Relaxed structures from a DFT study of Ti on Al's site at the coherent twin boundary on (111) in Al (Fm-3m)

They can include metastable forms, forms that only their symmetry keeps from distorting, and reference structures, such as a clean host or a free molecule. Many lattices were held, and may come from another functional. Learned potentials proposed many of the starting structures, and made any amorphous part.

A periodic cell with the fault and a point defect at one site (191 Al and 1 Ti atoms), relaxed in r2SCAN:
192
Lattice="8.4618 -4.8854 0 0 9.7708 0 0 0 36.9409" pbc="T T T"
Al 5.641 -3.257 2.254
Al 1.409 -0.813 2.259
Al 4.232 -0.813 2.259
Al 7.054 -0.816 2.257
Al 0.001 1.627 2.259
Al 2.821 1.628 2.273
Al 5.64 1.627 2.259
Al 1.412 4.071 2.259
Al 4.229 4.071 2.259
Al 7.049 4.07 2.257
Al 0 6.514 2.254
Al 2.821 6.517 2.257
Al 2.821 -1.62 4.56
Al 5.651 -1.632 4.559
Al 1.405 0.811 4.58
Al 4.236 0.811 4.58
Al 7.059 0.807 4.559
Al 0.008 3.252 4.56
Al 2.821 3.263 4.58
Al 5.633 3.252 4.56
Al 8.452 3.254 4.559
Al 1.412 5.71 4.559
Al 4.229 5.71 4.559
Al 7.044 5.693 4.559
Al 7.068 -2.459 6.865
Al 4.237 -2.421 6.865
Al 2.821 0.011 6.889
Al 5.671 -0.017 6.857
Al 1.42 2.437 6.889
Al 4.221 2.437 6.889
Al 7.035 2.427 6.865
Al 0.022 4.88 6.865
Al 2.821 4.92 6.857
Al 5.619 4.88 6.865
Al 8.432 4.868 6.857
Al 1.404 7.35 6.865
Al 5.641 -3.257 9.192
Al 1.408 -0.799 9.192
Al 4.233 -0.799 9.192
Al 7.049 -0.813 9.192
Al 0.012 1.619 9.192
Ti 2.821 1.628 9.192
Al 5.629 1.619 9.192
Al 1.425 4.065 9.192
Al 4.217 4.065 9.192
Al 7.054 4.073 9.192
Al 0 6.514 9.192
Al 2.821 6.511 9.192
Al 7.068 -2.459 11.518
Al 4.237 -2.421 11.518
Al 2.821 0.011 11.494
Al 5.671 -0.017 11.526
Al 1.42 2.437 11.494
Al 4.221 2.437 11.494
Al 7.035 2.427 11.518
Al 0.022 4.88 11.518
Al 2.821 4.92 11.526
Al 5.619 4.88 11.518
Al 8.432 4.868 11.526
Al 1.404 7.35 11.518
Al 2.821 -1.62 13.823
Al 5.651 -1.632 13.824
Al 1.405 0.811 13.803
Al 4.236 0.811 13.803
Al 7.059 0.807 13.824
Al 0.008 3.252 13.823
Al 2.821 3.263 13.803
Al 5.633 3.252 13.823
Al 8.452 3.254 13.824
Al 1.412 5.71 13.824
Al 4.229 5.71 13.824
Al 7.044 5.693 13.824
Al 5.641 -3.257 16.13
Al 1.409 -0.813 16.125
Al 4.232 -0.813 16.125
Al 7.054 -0.816 16.126
Al 0.001 1.627 16.125
Al 2.821 1.628 16.11
Al 5.64 1.627 16.125
Al 1.412 4.071 16.125
Al 4.229 4.071 16.125
Al 7.049 4.07 16.126
Al 0 6.514 16.13
Al 2.821 6.517 16.126
Al 4.232 -2.442 18.432
Al 7.051 -2.444 18.432
Al 0 0 18.434
Al 2.821 0 18.428
Al 5.641 0 18.434
Al 1.411 2.443 18.428
Al 4.231 2.443 18.428
Al 7.052 2.442 18.432
Al 0.001 4.886 18.432
Al 2.821 4.886 18.434
Al 5.641 4.886 18.432
Al 1.41 7.328 18.432
Al 7.051 -4.071 20.733
Al 2.821 -1.629 20.731
Al 5.641 -1.629 20.733
Al 1.41 0.814 20.735
Al 4.231 0.814 20.735
Al 7.052 0.814 20.733
Al -0.001 3.257 20.731
Al 2.821 3.258 20.735
Al 5.642 3.257 20.731
Al 1.41 5.7 20.733
Al 4.231 5.7 20.733
Al 0 8.142 20.733
Al 5.641 -3.257 23.041
Al 8.46 -3.256 23.039
Al 4.231 -0.816 23.039
Al 7.052 -0.814 23.04
Al 2.821 1.628 23.04
Al 5.643 1.629 23.039
Al 1.409 4.072 23.039
Al 4.232 4.072 23.039
Al 7.051 4.071 23.04
Al 0 6.514 23.041
Al 2.821 6.514 23.04
Al 1.41 8.955 23.039
Al 4.231 -2.443 25.341
Al 7.051 -2.443 25.341
Al 2.821 -0.001 25.341
Al 5.642 -0.001 25.34
Al 1.409 2.443 25.341
Al 4.232 2.443 25.341
Al 7.052 2.443 25.341
Al 0 4.886 25.341
Al 2.821 4.886 25.34
Al 5.641 4.886 25.341
Al 8.461 4.885 25.34
Al 1.41 7.328 25.341
Al 7.051 -4.071 27.662
Al 5.641 -1.629 27.662
Al 8.461 -1.628 27.662
Al 1.41 0.814 27.662
Al 4.231 0.814 27.662
Al 7.052 0.814 27.662
Al 2.821 3.257 27.662
Al 5.642 3.257 27.662
Al 1.41 5.7 27.662
Al 4.231 5.7 27.662
Al 0 8.142 27.662
Al 2.821 8.141 27.662
Al 4.231 -2.443 29.984
Al 7.051 -2.443 29.984
Al 2.821 -0.001 29.984
Al 5.642 -0.001 29.985
Al 1.409 2.443 29.984
Al 4.232 2.443 29.984
Al 7.052 2.443 29.984
Al 0 4.886 29.984
Al 2.821 4.886 29.985
Al 5.641 4.886 29.984
Al 8.461 4.885 29.985
Al 1.41 7.328 29.984
Al 5.641 -3.257 32.284
Al 8.46 -3.256 32.285
Al 4.231 -0.816 32.285
Al 7.052 -0.814 32.284
Al 2.821 1.628 32.284
Al 5.643 1.629 32.285
Al 1.409 4.072 32.285
Al 4.232 4.072 32.285
Al 7.051 4.071 32.284
Al 0 6.514 32.284
Al 2.821 6.514 32.284
Al 1.41 8.955 32.285
Al 7.051 -4.071 34.592
Al 2.821 -1.629 34.593
Al 5.641 -1.629 34.592
Al 1.41 0.814 34.59
Al 4.231 0.814 34.59
Al 7.052 0.814 34.592
Al -0.001 3.257 34.593
Al 2.821 3.258 34.59
Al 5.642 3.257 34.593
Al 1.41 5.7 34.592
Al 4.231 5.7 34.592
Al 0 8.142 34.592
Al 4.232 -2.442 36.893
Al 7.051 -2.444 36.893
Al 0 0 36.891
Al 2.821 0 36.896
Al 5.641 0 36.891
Al 1.411 2.443 36.896
Al 4.231 2.443 36.896
Al 7.052 2.442 36.893
Al 0.001 4.886 36.893
Al 2.821 4.886 36.891
Al 5.641 4.886 36.893
Al 1.41 7.328 36.893

A periodic cell with the fault and a point defect at one site (191 Al and 1 Ti atoms), relaxed in r2SCAN:
192
Lattice="8.4618 -4.8854 0 0 9.7708 0 0 0 36.9409" pbc="T T T"
Al 5.652 -3.263 2.259
Al 1.412 -0.815 2.285
Al 4.237 -0.821 2.255
Al 7.055 -0.805 2.255
Al 0 1.63 2.285
Al 2.81 1.622 2.259
Al 5.632 1.627 2.255
Al 1.407 4.08 2.255
Al 4.224 4.064 2.255
Al 7.05 4.07 2.285
Al 0 6.526 2.259
Al 2.83 6.512 2.255
Al 7.069 -4.081 4.606
Al 2.846 -1.643 4.559
Al 5.662 -1.637 4.564
Al 1.393 0.804 4.606
Al 4.213 0.8 4.564
Al 7.049 0.837 4.564
Al 2.8 3.248 4.564
Al 5.615 3.242 4.559
Al 0 3.287 4.559
Al 1.413 5.722 4.564
Al 4.249 5.686 4.564
Al 0 8.162 4.606
Al 4.234 -2.445 6.862
Al 7.06 -2.447 6.874
Al 2.813 -0.005 6.874
Al 5.641 0 6.867
Al 1.402 2.439 6.874
Al 4.227 2.441 6.862
Al 7.051 2.452 6.874
Al 0 4.889 6.862
Al 2.821 4.885 6.867
Al 5.649 4.88 6.874
Al 1.411 7.337 6.874
Ti 0 0 6.962
Al 5.612 -3.24 9.197
Al 1.417 -0.818 9.21
Al 4.224 -0.806 9.191
Al 7.048 -0.825 9.191
Al 0 1.637 9.21
Al 2.85 1.645 9.197
Al 5.652 1.63 9.191
Al 1.414 4.061 9.191
Al 4.238 4.08 9.191
Al 7.044 4.067 9.21
Al 0 6.48 9.197
Al 2.81 6.516 9.191
Al 4.228 -2.441 11.515
Al 7.046 -2.444 11.508
Al 0 0 11.534
Al 2.822 0.005 11.508
Al 5.641 0 11.513
Al 1.416 2.441 11.508
Al 4.234 2.445 11.515
Al 7.055 2.439 11.508
Al 0 4.882 11.515
Al 2.821 4.885 11.513
Al 5.64 4.891 11.508
Al 1.406 7.324 11.508
Al 7.044 -4.067 13.812
Al 2.82 -1.628 13.815
Al 5.637 -1.625 13.819
Al 1.417 0.818 13.812
Al 4.235 0.816 13.819
Al 7.051 0.809 13.819
Al 0 3.256 13.815
Al 2.824 3.26 13.819
Al 5.642 3.258 13.815
Al 1.411 5.695 13.819
Al 4.226 5.701 13.819
Al 0 8.134 13.812
Al 5.642 -3.257 16.123
Al 1.411 -0.814 16.117
Al 4.229 -0.815 16.124
Al 7.053 -0.815 16.124
Al 0 1.629 16.117
Al 2.82 1.628 16.123
Al 5.641 1.631 16.124
Al 1.408 4.07 16.124
Al 4.233 4.07 16.124
Al 7.051 4.071 16.117
Al 0 6.514 16.123
Al 2.821 6.516 16.124
Al 4.231 -2.443 18.425
Al 7.051 -2.441 18.427
Al 0 0 18.429
Al 2.822 -0.001 18.427
Al 5.641 0 18.426
Al 1.41 2.445 18.427
Al 4.23 2.442 18.425
Al 7.05 2.442 18.427
Al 0 4.886 18.425
Al 2.821 4.885 18.426
Al 5.64 4.885 18.427
Al 1.412 7.327 18.427
Al 7.05 -4.07 20.73
Al 2.822 -1.629 20.729
Al 5.641 -1.628 20.728
Al 1.412 0.815 20.73
Al 4.231 0.814 20.728
Al 7.051 0.814 20.728
Al 0 3.259 20.729
Al 2.821 3.257 20.728
Al 5.64 3.256 20.729
Al 1.411 5.699 20.728
Al 4.231 5.699 20.728
Al 0 8.141 20.73
Al 5.64 -3.256 23.036
Al 1.411 -0.815 23.035
Al 4.231 -0.814 23.036
Al 7.051 -0.814 23.036
Al 0 1.629 23.035
Al 2.821 1.629 23.036
Al 5.641 1.628 23.036
Al 1.411 4.071 23.036
Al 4.231 4.071 23.036
Al 7.051 4.071 23.035
Al 0 6.513 23.036
Al 2.821 6.514 23.036
Al 4.23 -2.442 25.337
Al 7.051 -2.443 25.337
Al 0 0 25.336
Al 2.821 0.001 25.337
Al 5.641 0 25.338
Al 1.411 2.443 25.337
Al 4.232 2.443 25.337
Al 7.052 2.442 25.337
Al 0 4.885 25.337
Al 2.821 4.885 25.338
Al 5.641 4.886 25.337
Al 1.41 7.327 25.337
Al 7.051 -4.071 27.659
Al 2.821 -1.629 27.659
Al 5.641 -1.629 27.659
Al 1.411 0.815 27.659
Al 4.231 0.815 27.659
Al 7.052 0.814 27.659
Al 0 3.258 27.659
Al 2.821 3.257 27.659
Al 5.641 3.257 27.659
Al 1.41 5.7 27.659
Al 4.231 5.7 27.659
Al 0 8.141 27.659
Al 4.232 -2.443 29.982
Al 7.051 -2.442 29.982
Al 0 0 29.982
Al 2.822 0 29.982
Al 5.641 0 29.981
Al 1.411 2.444 29.982
Al 4.23 2.442 29.982
Al 7.051 2.442 29.982
Al 0 4.886 29.982
Al 2.821 4.885 29.981
Al 5.64 4.886 29.982
Al 1.411 7.327 29.982
Al 5.641 -3.257 32.285
Al 1.411 -0.814 32.282
Al 4.231 -0.814 32.284
Al 7.051 -0.814 32.284
Al 0 1.629 32.282
Al 2.821 1.628 32.285
Al 5.641 1.628 32.284
Al 1.41 4.072 32.284
Al 4.23 4.071 32.284
Al 7.051 4.071 32.282
Al 0 6.514 32.285
Al 2.821 6.514 32.284
Al 7.053 -4.072 34.591
Al 2.822 -1.629 34.589
Al 5.642 -1.628 34.59
Al 1.409 0.814 34.591
Al 4.23 0.813 34.59
Al 7.051 0.815 34.59
Al 0 3.258 34.589
Al 2.82 3.257 34.59
Al 5.64 3.256 34.589
Al 1.411 5.701 34.59
Al 4.231 5.699 34.59
Al 0 8.144 34.591
Al 4.235 -2.445 36.895
Al 7.054 -2.443 36.897
Al 0 0 36.912
Al 2.819 -0.002 36.897
Al 5.641 0 36.889
Al 1.408 2.443 36.897
Al 4.227 2.441 36.895
Al 7.05 2.445 36.897
Al 0 4.89 36.895
Al 2.821 4.885 36.889
Al 5.643 4.883 36.897
Al 1.412 7.33 36.897

A periodic cell with the fault and a point defect at one site (191 Al and 1 Ti atoms), relaxed in r2SCAN:
192
Lattice="8.4618 -4.8854 0 0 9.7708 0 0 0 36.9409" pbc="T T T"
Al 4.257 -0.83 2.249
Al 1.41 4.102 2.249
Al 7.025 4.056 2.249
Al 1.41 -0.803 2.271
Al 7.073 -0.821 2.254
Al 0.01 1.623 2.271
Al 2.811 1.623 2.271
Al 5.625 1.613 2.254
Al 8.457 1.65 2.254
Al 4.21 4.065 2.254
Al 2.825 6.536 2.254
Al 5.657 6.499 2.254
Al 7.066 -4.071 4.566
Al 2.813 -1.616 4.566
Al 5.64 -1.628 4.568
Ti 1.41 0.814 4.555
Al 4.216 0.814 4.566
Al 7.051 0.814 4.569
Al 0.008 3.244 4.566
Al 2.813 3.244 4.566
Al 5.643 3.258 4.568
Al 1.41 5.698 4.568
Al 4.231 5.7 4.569
Al 0.007 8.155 4.566
Al 7.026 -2.428 6.881
Al 0.014 0.008 6.853
Al 2.807 0.008 6.853
Al 5.624 0.016 6.877
Al 8.456 -0.023 6.877
Al 1.41 2.427 6.853
Al 7.074 2.45 6.877
Al 4.256 2.457 6.881
Al 2.826 4.862 6.877
Al 5.658 4.902 6.877
Al 1.41 7.299 6.881
Al 4.208 7.335 6.877
Al 8.456 -3.254 9.179
Al 4.22 -0.808 9.201
Al 7.043 -0.808 9.203
Al 2.826 1.632 9.179
Al 5.651 1.633 9.203
Al 8.461 1.618 9.203
Al 1.41 4.059 9.201
Al 4.239 4.077 9.203
Al 7.062 4.077 9.201
Al 2.821 6.504 9.203
Al 5.632 6.518 9.203
Al 1.41 8.95 9.179
Al 4.231 -2.441 11.522
Al 7.052 -2.443 11.523
Al 0.003 0.002 11.508
Al 2.818 0.002 11.508
Al 5.64 -0.001 11.522
Al 1.41 2.44 11.508
Al 4.23 2.442 11.523
Al 7.051 2.444 11.522
Al 0.002 4.885 11.522
Al 2.819 4.885 11.522
Al 5.642 4.884 11.522
Al 1.41 7.329 11.523
Al 2.822 -1.628 13.82
Al 5.643 -1.629 13.821
Al 1.41 0.814 13.817
Al 4.231 0.813 13.82
Al 7.051 0.814 13.822
Al 0.001 3.258 13.82
Al 2.82 3.258 13.82
Al 5.64 3.256 13.821
Al 8.461 3.257 13.82
Al 1.41 5.701 13.821
Al 4.231 5.7 13.822
Al 7.051 5.698 13.82
Al 1.41 -0.813 16.127
Al 4.234 -0.816 16.128
Al 7.053 -0.814 16.127
Al 0.001 1.628 16.127
Al 2.82 1.628 16.127
Al 5.641 1.627 16.127
Al 8.461 1.629 16.127
Al 1.41 4.074 16.128
Al 4.23 4.072 16.127
Al 7.049 4.07 16.128
Al 2.822 6.515 16.127
Al 5.641 6.513 16.127
Al 4.231 -2.443 18.431
Al 7.052 -2.443 18.43
Al 2.822 -0.001 18.429
Al 5.642 0 18.431
Al 1.41 2.444 18.429
Al 4.231 2.443 18.43
Al 7.051 2.443 18.431
Al 0 4.886 18.431
Al 2.82 4.886 18.431
Al 5.641 4.885 18.431
Al 8.46 4.885 18.429
Al 1.41 7.328 18.43
Al 7.051 -4.07 20.734
Al 2.82 -1.629 20.734
Al 5.641 -1.628 20.735
Al 1.41 0.814 20.733
Al 4.231 0.815 20.734
Al 7.051 0.814 20.734
Al -0.001 3.257 20.734
Al 2.821 3.257 20.734
Al 5.642 3.257 20.735
Al 1.41 5.699 20.735
Al 4.231 5.7 20.734
Al 0.001 8.142 20.734
Al 5.642 -3.258 23.039
Al 1.41 -0.813 23.04
Al 4.232 -0.815 23.038
Al 7.053 -0.815 23.039
Al 0.001 1.628 23.04
Al 2.82 1.628 23.04
Al 5.64 1.628 23.039
Al 1.41 4.073 23.038
Al 4.23 4.071 23.039
Al 7.05 4.07 23.038
Al 0 6.515 23.039
Al 2.821 6.515 23.039
Al 4.232 -2.443 25.34
Al 7.052 -2.443 25.34
Al 2.821 0 25.341
Al 5.642 0 25.34
Al 1.41 2.444 25.341
Al 4.231 2.443 25.34
Al 7.051 2.442 25.34
Al 0 4.886 25.34
Al 2.82 4.886 25.34
Al 5.641 4.885 25.34
Al 8.461 4.885 25.341
Al 1.41 7.329 25.34
Al 7.05 -4.071 27.661
Al 5.642 -1.629 27.66
Al 8.461 -1.627 27.661
Al 1.41 0.814 27.661
Al 4.233 0.814 27.661
Al 7.051 0.814 27.659
Al 2.821 3.258 27.661
Al 5.64 3.256 27.66
Al 1.41 5.701 27.66
Al 4.231 5.7 27.659
Al -0.001 8.141 27.661
Al 2.821 8.141 27.661
Al 4.231 -2.443 29.981
Al 7.051 -2.442 29.983
Al 2.822 -0.001 29.981
Al 5.642 0 29.981
Al 1.41 2.444 29.981
Al 4.232 2.443 29.983
Al 7.051 2.442 29.981
Al 0 4.886 29.981
Al 2.821 4.886 29.981
Al 5.641 4.885 29.981
Al 8.461 4.885 29.981
Al 1.41 7.327 29.983
Al 1.41 -0.814 32.283
Al 4.232 -0.815 32.279
Al 7.053 -0.814 32.279
Al 0 1.628 32.283
Al 2.82 1.628 32.283
Al 5.641 1.627 32.279
Al 8.461 1.629 32.279
Al 1.41 4.072 32.279
Al 4.229 4.072 32.279
Al 7.05 4.071 32.279
Al 2.822 6.515 32.279
Al 5.641 6.512 32.279
Al 2.822 -1.627 34.588
Al 5.645 -1.631 34.587
Al 1.41 0.814 34.6
Al 4.23 0.812 34.588
Al 7.051 0.814 34.583
Al 0.002 3.257 34.588
Al 2.819 3.257 34.588
Al 5.638 3.255 34.587
Al 8.46 3.258 34.588
Al 1.41 5.704 34.587
Al 4.231 5.7 34.583
Al 7.052 5.698 34.588
Al 4.243 -2.447 36.886
Al 7.06 -2.447 36.886
Al 2.828 -0.004 36.903
Al 5.65 -0.008 36.886
Al 4.223 2.438 36.886
Al 7.04 2.439 36.886
Al 1.41 2.451 36.903
Al 0.002 4.897 36.886
Al 2.818 4.897 36.886
Al 5.632 4.877 36.886
Al 8.455 4.881 36.903
Al 1.41 7.337 36.886

A periodic cell with the fault and a point defect at one site (191 Al and 1 Ti atoms), relaxed in r2SCAN:
192
Lattice="8.4618 -4.8854 0 0 9.7708 0 0 0 36.9409" pbc="T T T"
Al 5.641 -3.257 2.26
Al 1.418 -0.802 2.261
Al 4.223 -0.802 2.261
Al 7.052 -0.815 2.261
Al 0.014 1.629 2.261
Ti 2.821 1.628 2.259
Al 5.627 1.629 2.261
Al 1.417 4.059 2.261
Al 4.224 4.059 2.261
Al 7.051 4.071 2.261
Al 0 6.514 2.26
Al 2.821 6.515 2.261
Al 7.067 -4.056 4.573
Al 5.62 -1.623 4.573
Al 8.436 -1.613 4.579
Al 1.421 0.821 4.555
Al 4.22 0.821 4.555
Al 7.036 0.83 4.573
Al 2.821 3.244 4.555
Al 5.667 3.272 4.579
Al 1.405 5.678 4.573
Al 4.236 5.678 4.573
Al 0.021 8.148 4.573
Al 2.821 8.112 4.579
Al 7.043 -2.435 6.88
Al 0.009 0.005 6.878
Al 2.821 -0.008 6.86
Al 5.632 0.005 6.878
Al 8.451 0.003 6.88
Al 1.404 2.447 6.86
Al 4.238 2.447 6.86
Al 7.06 2.451 6.88
Al 2.821 4.875 6.878
Al 5.652 4.888 6.88
Al 1.413 7.317 6.88
Al 4.228 7.317 6.88
Al 5.641 -3.257 9.203
Al 1.412 -0.815 9.197
Al 4.229 -0.815 9.197
Al 7.05 -0.814 9.199
Al 0 1.63 9.197
Al 2.821 1.628 9.183
Al 5.641 1.63 9.197
Al 1.409 4.07 9.197
Al 4.233 4.07 9.197
Al 7.053 4.072 9.199
Al 0 6.514 9.203
Al 2.821 6.513 9.199
Al 4.231 -2.443 11.522
Al 7.051 -2.442 11.522
Al 0 0 11.52
Al 2.821 0 11.517
Al 5.641 0 11.52
Al 1.411 2.443 11.517
Al 4.231 2.443 11.517
Al 7.052 2.443 11.522
Al 0 4.886 11.522
Al 2.821 4.885 11.52
Al 5.642 4.886 11.522
Al 1.41 7.328 11.522
Al 7.052 -4.071 13.82
Al 5.641 -1.628 13.82
Al 8.461 -1.628 13.82
Al 1.41 0.814 13.82
Al 4.231 0.814 13.82
Al 7.051 0.815 13.82
Al 2.821 3.257 13.82
Al 5.642 3.257 13.82
Al 1.41 5.699 13.82
Al 4.231 5.699 13.82
Al 0.001 8.143 13.82
Al 2.821 8.141 13.82
Al 5.641 -3.257 16.127
Al 8.46 -3.257 16.125
Al 4.232 -0.816 16.125
Al 7.051 -0.814 16.126
Al 2.821 1.628 16.125
Al 5.643 1.629 16.125
Al 1.409 4.073 16.125
Al 4.232 4.073 16.125
Al 7.052 4.071 16.126
Al 0 6.514 16.127
Al 2.821 6.514 16.126
Al 1.41 8.955 16.125
Al 4.231 -2.442 18.429
Al 7.052 -2.443 18.429
Al 0 0 18.428
Al 2.821 -0.001 18.428
Al 5.642 0 18.428
Al 1.41 2.443 18.428
Al 4.232 2.443 18.428
Al 7.051 2.443 18.429
Al 0 4.885 18.429
Al 2.821 4.886 18.428
Al 5.641 4.885 18.429
Al 1.411 7.328 18.429
Al 7.052 -4.071 20.732
Al 2.821 -1.629 20.733
Al 5.641 -1.628 20.732
Al 1.411 0.815 20.731
Al 4.23 0.815 20.731
Al 7.051 0.815 20.732
Al 0 3.257 20.733
Al 2.821 3.256 20.731
Al 5.641 3.257 20.733
Al 1.41 5.699 20.732
Al 4.231 5.699 20.732
Al 0.001 8.143 20.732
Al 5.641 -3.257 23.037
Al 1.41 -0.815 23.037
Al 4.231 -0.815 23.037
Al 7.052 -0.814 23.037
Al 0 1.628 23.037
Al 2.821 1.628 23.038
Al 5.642 1.628 23.037
Al 1.41 4.072 23.037
Al 4.231 4.072 23.037
Al 7.051 4.071 23.037
Al 0 6.514 23.037
Al 2.821 6.514 23.037
Al 4.231 -2.443 25.338
Al 7.051 -2.442 25.338
Al -0.001 0 25.339
Al 2.821 -0.002 25.337
Al 5.642 0 25.339
Al 1.409 2.443 25.337
Al 4.232 2.443 25.337
Al 7.052 2.443 25.338
Al 0 4.885 25.338
Al 2.821 4.886 25.339
Al 5.642 4.885 25.338
Al 1.411 7.328 25.338
Al 7.052 -4.071 27.658
Al 2.821 -1.629 27.66
Al 5.641 -1.629 27.658
Al 1.411 0.815 27.658
Al 4.23 0.815 27.658
Al 7.051 0.815 27.658
Al -0.001 3.257 27.66
Al 2.821 3.256 27.658
Al 5.642 3.257 27.66
Al 1.41 5.699 27.658
Al 4.231 5.699 27.658
Al 0.001 8.142 27.658
Al 4.232 -2.442 29.977
Al 7.052 -2.444 29.977
Al -0.001 0 29.977
Al 2.821 0 29.981
Al 5.642 0 29.977
Al 1.41 2.443 29.981
Al 4.231 2.443 29.981
Al 7.051 2.441 29.977
Al 0.002 4.886 29.977
Al 2.821 4.886 29.977
Al 5.64 4.886 29.977
Al 1.409 7.329 29.977
Al 5.641 -3.257 32.276
Al 1.409 -0.814 32.28
Al 4.232 -0.814 32.28
Al 7.055 -0.816 32.279
Al 0 1.627 32.28
Al 2.821 1.628 32.293
Al 5.641 1.627 32.28
Al 1.412 4.072 32.28
Al 4.23 4.072 32.28
Al 7.048 4.069 32.279
Al 0 6.514 32.276
Al 2.821 6.518 32.279
Al 2.821 -1.619 34.583
Al 5.653 -1.632 34.582
Al 1.403 0.81 34.601
Al 4.238 0.81 34.601
Al 7.06 0.806 34.582
Al 0.008 3.252 34.583
Al 2.821 3.265 34.601
Al 5.633 3.252 34.583
Al 8.45 3.254 34.582
Al 1.413 5.712 34.582
Al 4.228 5.712 34.582
Al 7.043 5.691 34.582
Al 7.067 -2.457 36.889
Al 4.235 -2.422 36.889
Al 2.821 0.01 36.908
Al 5.667 -0.015 36.884
Al 1.419 2.438 36.908
Al 4.222 2.438 36.908
Al 7.035 2.429 36.889
Al 0.02 4.879 36.889
Al 2.821 4.915 36.884
Al 5.621 4.879 36.889
Al 8.436 4.871 36.884
Al 1.406 7.349 36.889
